Relaxed structures from a DFT study of the reaction Cl* → Cl(g) (desorption of a radical) at a surface As adatom on otherwise clean GaAs(111)B-2×2

They can include metastable forms and reference structures, such as a clean host or a free molecule. Learned potentials proposed many of the starting structures, and made any amorphous part.

A slab (As48ClGa36H18, net moment 1 μB), relaxed in r2SCAN+rVV10 with the first 45 atoms held:
103
Lattice="13.834 0 0 6.917 11.9806 0 0 0 27.5" pbc="T T F"
H 3.171 0.087 6
H 5.406 1.204 6
H 12.173 2.704 6
H 10.088 4.08 6
H 12.323 5.197 6
H 5.256 6.697 6
H 17.005 8.073 6
H 5.406 9.191 6
H 12.173 10.691 6
As 4.611 0 6.51
As 11.528 3.994 6.51
As 4.611 7.987 6.51
H 11.528 0 7.4
H 1.153 1.997 7.4
H 8.07 1.997 7.4
H 4.611 3.994 7.4
H 8.07 5.99 7.4
H 14.987 5.99 7.4
H 11.528 7.987 7.4
H 8.07 9.984 7.4
H 14.987 9.984 7.4
Ga 4.611 0 8.97
Ga 11.528 0 8.97
Ga 1.153 1.997 8.97
Ga 8.07 1.997 8.97
Ga 4.611 3.994 8.97
Ga 11.528 3.994 8.97
Ga 8.07 5.99 8.97
Ga 14.987 5.99 8.97
Ga 4.611 7.987 8.97
Ga 11.528 7.987 8.97
Ga 8.07 9.984 8.97
Ga 14.987 9.984 8.97
As 0 0 9.785
As 6.917 0 9.785
As 3.458 1.997 9.785
As 10.375 1.997 9.785
As 6.917 3.994 9.785
As 13.834 3.994 9.785
As 3.459 5.99 9.785
As 10.376 5.99 9.785
As 6.917 7.987 9.785
As 13.834 7.987 9.785
As 10.376 9.984 9.785
As 17.293 9.984 9.785
Ga 13.776 0.005 12.202
Ga 3.491 2.019 12.221
Ga 10.414 1.983 12.23
Ga 6.874 3.996 12.205
Ga 3.507 5.966 12.227
Ga 10.411 6.001 12.229
Ga 13.786 7.991 12.194
Ga 10.419 9.969 12.219
Ga 17.339 9.997 12.22
Ga 6.896 0 12.267
Ga 13.815 3.993 12.269
Ga 6.895 7.989 12.269
As 2.294 0.001 12.834
As 16.137 7.982 12.834
As 9.214 3.989 12.89
As 5.764 2.005 13.112
As 12.683 1.995 13.143
As 2.313 3.994 13.08
As 5.778 5.982 13.142
As 12.69 6.004 13.11
As 9.233 7.993 13.055
As 5.771 9.993 13.132
As 12.688 9.977 13.123
As 16.15 11.973 13.057
Ga 16.141 7.976 15.19
Ga 9.211 11.977 15.191
Ga 9.203 3.959 15.274
Ga 9.404 7.998 15.542
Ga 12.595 1.84 15.635
Ga 5.649 2.137 15.596
Ga 2.484 3.993 15.583
Ga 5.67 5.839 15.633
Ga 12.596 6.153 15.58
Ga 12.59 9.826 15.603
Ga 19.507 10.139 15.616
Ga 16.316 11.953 15.557
As 8.064 1.982 16.133
As 1.198 1.922 16.19
As 11.462 4.018 16.204
As 8.125 5.951 16.188
As 15.027 6.057 16.177
As 18.355 7.988 16.197
As 15.027 9.897 16.172
As 8.109 10.052 16.177
As 11.431 11.97 16.18
As 11.514 7.984 16.741
As 4.602 3.982 16.763
As 18.42 11.975 16.761
As 1.594 1.231 18.508
As 8.706 5.61 18.539
As 15.411 6.741 18.498
As 17.561 7.986 18.513
As 15.41 9.227 18.496
As 8.51 10.724 18.498
As 10.659 11.967 18.502
As 10.861 4.348 18.55
As 8.711 3.145 18.716
Cl 8.659 3.074 20.965
